Relaxed point defects in Zn2SnO4 (P4122)

Each is one defect in a periodic cell, named by the atoms that it adds and removes. Nearby atoms may have rearranged, and its site needn't be the most stable one. Unless it was free, the lattice is the bulk crystal's, which may come from another functional.

Li in place of one Zn atom (LiO64Sn16Zn31, charge +1), loosely relaxed in r2SCAN:
112
Lattice="6.1332 6.1332 -8.6158 6.1332 -6.1332 -8.6158 -6.1332 6.1332 -8.6158" pbc="T T T"
Zn 4.759 6.16 -23.682
O 6.072 4.574 -23.59
O 4.525 3.171 -21.622
O 4.603 6.032 -21.571
O 7.696 3.395 -21.52
Zn 6.012 4.598 -21.503
Zn 4.565 7.687 -20.478
O 6.183 4.585 -19.451
O 6.187 1.633 -19.355
Sn 7.597 3.105 -19.43
O 2.947 4.519 -19.447
O 2.928 1.544 -19.252
O 9.056 1.645 -19.324
O 2.93 7.692 -19.293
Zn 4.547 4.53 -18.259
O 7.669 2.976 -17.355
O 7.655 0.095 -17.295
Zn 6.107 1.444 -17.259
O 1.595 2.874 -17.255
O 1.572 6.163 -17.273
O 1.586 9.031 -17.291
O 4.581 0.045 -17.164
O 10.644 0.07 -17.184
Sn 3.022 1.331 -17.189
Sn 9.163 1.458 -17.238
O 4.581 6.152 -17.16
Zn 0.008 7.495 -17.214
Sn 3.072 7.531 -17.228
O 4.46 2.846 -17.007
Zn 1.536 4.56 -16.138
Zn 7.68 4.567 -16.115
Zn 1.553 10.678 -16.118
O -0.181 1.609 -15.205
O 9.266 1.608 -15.175
O 3.22 7.663 -15.155
Zn 4.945 -0.078 -15.123
O 6.074 1.572 -15.113
Sn -1.502 3.102 -15.104
Zn -1.395 6.15 -15.062
Zn 4.757 6.101 -15.066
O -0.066 7.721 -15.125
Sn -1.448 9.213 -15.093
O 9.34 -1.564 -14.985
Sn 4.713 3.052 -14.968
O 3.18 4.471 -14.955
O 6.067 4.548 -14.984
O -0.091 4.58 -15.031
O 3.171 1.217 -14.938
Li 1.254 2.043 -14.129
Zn 7.696 1.559 -13.958
Zn 1.563 7.725 -14.028
O 2.244 0.517 -13.946
Sn 3.139 -1.336 -13.057
O 4.544 -2.924 -13.007
O 4.708 -0.084 -12.959
O -1.612 3.193 -13.013
O -1.576 6.065 -12.963
O 4.564 6.076 -12.965
Zn 6.173 -1.458 -12.891
Sn 9.188 -1.447 -12.912
O 4.526 3.201 -12.944
Sn -3.072 4.687 -12.891
Sn 3.036 4.741 -12.888
Zn -0.006 4.776 -12.923
Zn 6.13 4.765 -12.879
O 7.717 -2.953 -12.802
O 7.714 -0.069 -12.845
O 7.691 3.203 -12.81
O 1.52 3.344 -12.81
O 1.562 6.16 -12.85
Zn 4.572 1.535 -11.823
Zn -1.587 7.662 -11.832
O 2.861 -1.407 -10.983
O 6.211 -1.592 -10.787
Zn 7.503 -0.009 -10.757
O 0.091 1.515 -10.772
Sn 1.418 3.073 -10.792
O -3.218 4.539 -10.822
O 0.03 4.569 -10.789
O 2.906 4.585 -10.822
O 6.181 4.552 -10.8
Zn 1.321 6.143 -10.761
O 6.19 -4.57 -10.682
Sn 7.586 -3.088 -10.721
O 2.892 1.546 -10.701
O 6.188 1.551 -10.689
Sn 7.557 3.052 -10.741
Zn 1.349 -0.025 -10.596
Zn 4.565 -1.517 -9.718
Zn -1.572 4.534 -9.67
Zn 4.554 4.595 -9.692
O 1.567 2.921 -8.719
O -4.615 6.14 -8.651
Zn 6.086 -4.761 -8.597
O 4.459 -3.141 -8.571
O 1.565 0.068 -8.606
O 4.552 0.074 -8.568
Zn -0.003 1.387 -8.601
Sn 3.067 1.454 -8.616
O -1.544 2.865 -8.538
O 4.548 2.943 -8.537
Zn 1.594 4.582 -7.579
O -0.037 1.514 -6.492
O 3.207 1.591 -6.548
Sn -1.396 3.003 -6.456
O -2.857 4.462 -6.46
O 3.175 -1.543 -6.353
O 0.007 4.486 -6.405
Zn 1.581 1.539 -5.364
O 1.568 -0.063 -4.219
Zn -1.543 1.57 -3.222
Zn 1.352 -0.019 -2.137

Li in place of one Zn atom (LiO160Sn40Zn79, charge -1), relaxed in r2SCAN:
280
Lattice="6.1332 12.2663 -8.6158 6.1332 12.2663 8.6158 12.2663 -6.1332 -8.6158" pbc="T T T"
Zn 17.1 6.143 -15.142
O 18.352 7.703 -15.096
O 16.823 3.201 -13.006
O 16.843 6.073 -12.987
O 16.829 9.346 -13.014
Sn 15.342 4.711 -12.938
O 13.835 6.079 -12.877
Zn 18.4 10.886 -12.927
O 13.843 9.339 -12.844
O 19.985 9.343 -12.831
Zn 16.848 7.695 -11.871
O 15.197 4.561 -10.862
O 15.195 10.691 -10.86
Zn 13.643 -0.004 -10.766
Sn 13.705 3.071 -10.778
O 12.327 4.57 -10.828
Zn 13.647 6.137 -10.779
Sn 13.699 9.203 -10.776
Sn 19.833 9.201 -10.767
O 12.323 10.701 -10.82
O 18.461 10.704 -10.819
Zn 19.779 12.268 -10.769
O 12.329 1.573 -10.72
O 15.196 1.582 -10.687
O 12.326 7.7 -10.718
O 15.198 7.716 -10.692
O 18.457 7.702 -10.715
O 18.46 13.837 -10.716
O 21.328 13.843 -10.686
Zn 10.712 4.576 -9.697
Zn 16.841 4.575 -9.699
Zn 10.697 10.723 -9.687
Zn 16.839 10.713 -9.698
O 13.831 0.069 -8.666
O 13.846 2.934 -8.705
O 13.831 6.195 -8.675
O 7.708 9.051 -8.699
O 13.845 9.064 -8.704
O 7.692 12.309 -8.675
O 13.826 12.331 -8.672
O 19.966 12.328 -8.666
O 19.978 15.196 -8.7
Li 12.262 -4.764 -8.622
O 10.704 0.068 -8.566
Zn 12.267 1.383 -8.619
Sn 15.333 1.432 -8.618
O 10.7 6.194 -8.564
O 16.831 6.192 -8.564
Zn 12.265 7.516 -8.618
Zn 18.398 7.51 -8.616
Sn 9.197 7.567 -8.617
Sn 15.334 7.569 -8.622
O 10.687 12.335 -8.557
O 16.832 12.33 -8.564
Zn 12.243 13.647 -8.626
Sn 15.328 13.701 -8.615
Zn 18.4 13.65 -8.618
Sn 21.469 13.701 -8.614
O 10.686 2.933 -8.533
O 10.688 9.061 -8.533
O 16.821 9.064 -8.535
O 16.819 15.197 -8.535
Zn 7.692 10.729 -7.558
Zn 13.825 -1.569 -7.547
Zn 7.688 4.572 -7.538
Zn 13.822 4.578 -7.543
Zn 13.821 10.713 -7.542
Zn 19.959 10.709 -7.533
Zn 19.973 16.857 -7.546
O 9.344 -4.551 -6.551
O 15.468 7.714 -6.552
Sn 10.864 -3.082 -6.489
Zn 10.89 -0.005 -6.467
O 9.337 1.583 -6.545
O 12.206 1.571 -6.515
O 15.471 1.579 -6.547
Sn 10.832 3.067 -6.462
Zn 10.884 6.135 -6.463
Zn 17.022 6.134 -6.463
O 6.071 7.69 -6.511
O 9.338 7.708 -6.545
O 12.206 7.701 -6.515
O 18.34 7.702 -6.517
Sn 4.702 9.199 -6.462
Sn 10.831 9.202 -6.462
Sn 16.965 9.201 -6.464
Zn 10.882 12.269 -6.466
Zn 17.024 12.27 -6.462
O 9.342 13.84 -6.529
O 12.209 13.833 -6.516
O 15.473 13.849 -6.546
O 18.342 13.836 -6.518
O 21.607 13.839 -6.543
Sn 10.827 15.329 -6.466
Sn 16.971 15.337 -6.466
Zn 17.025 18.402 -6.464
O 9.35 -1.574 -6.382
O 12.215 -1.552 -6.403
O 9.335 4.555 -6.378
O 12.204 4.57 -6.41
O 15.468 4.553 -6.382
O 6.093 10.677 -6.397
O 9.339 10.682 -6.374
O 12.206 10.701 -6.409
O 15.469 10.693 -6.383
O 18.338 10.703 -6.41
O 12.206 16.83 -6.409
O 15.472 16.822 -6.38
O 18.344 16.836 -6.416
O 21.608 16.809 -6.382
Zn 7.691 1.554 -5.384
Zn 13.823 1.555 -5.386
Zn 7.689 7.692 -5.385
Zn 13.825 7.694 -5.382
Zn 7.679 13.826 -5.387
Zn 13.822 13.824 -5.39
Zn 19.961 13.827 -5.384
Zn 19.979 19.961 -5.404
O 10.701 -0.055 -4.36
O 4.554 3.202 -4.385
O 10.687 3.208 -4.391
O 16.818 3.201 -4.396
O 4.562 6.067 -4.356
O 10.695 6.074 -4.362
O 16.827 6.074 -4.374
O 10.69 9.335 -4.39
O 16.815 9.342 -4.4
O 10.705 12.203 -4.358
O 16.832 12.21 -4.368
O 10.694 15.472 -4.39
O 16.824 15.473 -4.395
O 10.702 18.341 -4.358
O 16.834 18.34 -4.362
Zn 6.134 -1.377 -4.307
Sn 9.207 -1.44 -4.32
O 7.705 -0.063 -4.256
Zn 6.126 4.749 -4.303
Sn 9.196 4.7 -4.308
Sn 15.332 4.7 -4.31
Zn 12.264 4.759 -4.307
O 7.694 6.071 -4.252
O 13.829 6.072 -4.259
Sn 9.202 10.831 -4.306
Sn 15.333 10.833 -4.309
Zn 6.138 10.897 -4.313
Zn 12.269 10.887 -4.307
Zn 18.399 10.885 -4.302
O 13.834 12.209 -4.256
O 19.964 12.212 -4.256
Sn 9.202 16.966 -4.305
Zn 12.266 17.016 -4.311
Sn 15.334 16.966 -4.309
Zn 18.405 17.026 -4.315
O 13.832 18.336 -4.257
O 13.835 -0.056 -4.249
O 7.711 3.204 -4.224
O 13.842 3.205 -4.227
O 7.716 9.333 -4.219
O 13.84 9.34 -4.225
O 19.969 9.344 -4.216
O 7.709 12.206 -4.242
O 13.847 15.469 -4.225
O 19.981 15.479 -4.23
Zn 4.553 1.557 -3.211
Zn 10.708 1.558 -3.232
Zn 4.575 7.691 -3.233
Zn 10.711 7.691 -3.228
Zn 16.855 7.691 -3.227
Zn 10.709 13.823 -3.233
Zn 16.845 13.823 -3.234
Zn 10.71 19.961 -3.228
Zn 16.841 19.961 -3.233
Zn 7.514 -0.001 -2.159
Sn 7.561 3.066 -2.153
Sn 13.703 3.07 -2.155
O 2.914 4.558 -2.233
O 6.186 4.564 -2.201
O 9.059 4.555 -2.237
O 12.326 4.569 -2.21
O 15.195 4.551 -2.242
Zn 7.505 6.13 -2.15
Sn 7.567 9.199 -2.152
Sn 13.705 9.196 -2.15
O 6.195 10.699 -2.206
O 9.066 10.684 -2.233
O 12.328 10.698 -2.206
O 15.192 10.694 -2.241
O 18.45 10.714 -2.211
Zn 7.51 12.268 -2.154
Zn 13.651 12.261 -2.153
Sn 13.7 15.328 -2.155
O 9.064 16.823 -2.232
O 12.327 16.828 -2.207
O 15.196 16.818 -2.239
Zn 13.643 18.396 -2.154
Sn 13.7 21.465 -2.154
O 2.922 1.581 -2.064
O 6.194 1.563 -2.107
O 9.062 1.582 -2.07
Zn 13.651 6.136 -2.148
O 6.193 7.698 -2.098
O 9.061 7.708 -2.069
O 12.324 7.699 -2.102
O 15.191 7.708 -2.086
O 18.448 7.701 -2.132
Sn 19.801 9.184 -2.125
O 9.064 13.846 -2.065
O 12.327 13.828 -2.1
O 15.198 13.846 -2.072
O 12.329 19.958 -2.101
O 15.194 19.969 -2.073
Zn 4.555 4.559 -1.073
Zn 10.71 4.579 -1.079
Zn 16.844 4.597 -1.059
Zn 10.713 10.706 -1.073
Zn 16.842 10.696 -1.066
Zn 10.71 16.838 -1.073
O 7.71 2.93 -0.084
O 1.599 2.957 -0.08
O 7.703 6.192 -0.052
O 13.845 6.203 -0.06
O 13.847 9.05 -0.087
O 7.713 9.059 -0.081
O 7.698 12.324 -0.053
O 13.835 12.322 -0.052
O 7.711 15.196 -0.081
O 13.845 15.191 -0.084
O 13.833 18.453 -0.053
Sn 3.011 1.428 0.014
Zn 6.133 7.506 0.001
Zn 12.288 7.514 0.008
Sn 9.205 7.566 0
Sn 15.387 7.562 -0.013
Zn 12.269 13.638 0.003
Sn 9.198 13.698 0.005
Sn 15.334 13.697 0
Zn 12.266 19.776 0.002
O 4.551 2.917 0.086
O 4.566 6.19 0.051
O 10.707 6.196 0.052
O 16.84 6.177 0.058
O 4.555 9.061 0.082
O 10.689 9.062 0.088
O 16.802 9.088 0.081
O 10.699 12.324 0.058
O 10.689 15.191 0.09
O 10.7 18.455 0.056
O 10.693 21.319 0.084
Zn 7.689 4.573 1.077
Zn 7.694 10.708 1.081
Zn 13.84 10.691 1.074
O 6.073 7.696 2.099
O 9.34 7.712 2.071
O 12.206 7.701 2.106
O 9.333 13.842 2.075
O 12.207 13.831 2.102
O 3.209 4.561 2.242
Zn 4.751 6.13 2.153
Sn 4.7 9.199 2.153
Sn 10.835 9.203 2.159
O 6.073 10.699 2.205
O 9.338 10.689 2.245
O 12.212 10.701 2.205
Zn 10.889 12.264 2.16
Sn 10.828 15.329 2.162
O 9.336 16.819 2.245
O 12.205 16.828 2.21
Zn 10.882 18.395 2.16
Zn 7.691 7.692 3.231
Zn 7.683 13.825 3.254
O 10.686 9.342 4.227
Sn 9.195 10.842 4.321
Zn 6.133 10.896 4.312
O 10.702 12.209 4.258
Sn 9.191 16.958 4.32
O 7.712 9.334 4.39
O 7.693 12.204 4.372
O 6.177 10.677 6.397
O 9.061 10.675 6.381
Zn 7.438 12.276 6.524
